Na4BaS2Br2 (P4/mmm)

Na4BaS2Br2 was modelled from Na4BaS2I2 (P4/mmm; itself a randomly generated crystal) by replacing I by Br.

Method
We optimised the atoms and lattice with plane-wave PBEsol in VASP, keeping the symmetry. We then ran G0W0@PBE (VASP) and SCAN (VASP) on the result. For comparison we relaxed it with the machine-learned potential PET-MAD-S 1.6.

Computing times, on virtual CPUs of a shared server
Method | k-points | One run
PBEsol (VASP) | 5×5×2 | not given
SCAN (VASP) | 5×5×2 | not given
HSE06@PBE (GPAW) | 3×3×1 | 39 s on 2 CPUs
G0W0@PBE (VASP) | 2×2×1 | not given
PET-MAD-S 1.6 | n/a | under 1 s on 1 CPU
One run is the wall time to compute the 9-atom cell from scratch, at fixed geometry with those k-points, plus any analysis of its bands, orbitals and charges, which differs between methods.

The G0W0@PBE gap is rough, as its k-mesh is coarse. The formation energy's elemental references include the Br2 molecule and the S8 molecule.

Structure
The crystal is tetragonal (P4/mmm). Its primitive cell in POSCAR format:
Na4BaS2Br2
1.0
4.9383 0 0
0 4.9383 0
0 0 11.4806
Na S Br Ba
4 2 2 1
Direct
0 0.5 0.1631
0.5 0 0.1631
0 0.5 0.8369
0.5 0 0.8369
0.5 0.5 0.2398
0.5 0.5 0.7602
0 0 0
0 0 0.5
0.5 0.5 0.5

Ba has 4 Br at 3.49 and 2 S at 2.99 Å; Na has 2 Br at 3.10 and 2 S at 2.62 Å.

Stability
At 0 K, PBEsol finds a vibration that is very soft or unstable.

Properties
Property | Method and value
Band gap (eV) | PBEsol gives 2.06, G0W0@PBE gives 3.86, SCAN gives 2.62
Formation energy (eV/atom) | PBEsol gives −1.407, PET-MAD-S 1.6 gives −1.675
Volume per atom (Å³) | PBEsol gives 31.11, PET-MAD-S 1.6 gives 31.51
Harmonic-mean electron mass (m_e) | PBEsol gives 0.325
Harmonic-mean hole mass (m_e) | PBEsol gives 1.39
Mean electronic permittivity | PBEsol gives 3.28

In PBEsol the gap is indirect; the valence edge is mainly S p; the conduction edge is mainly Na s, Br s and S s.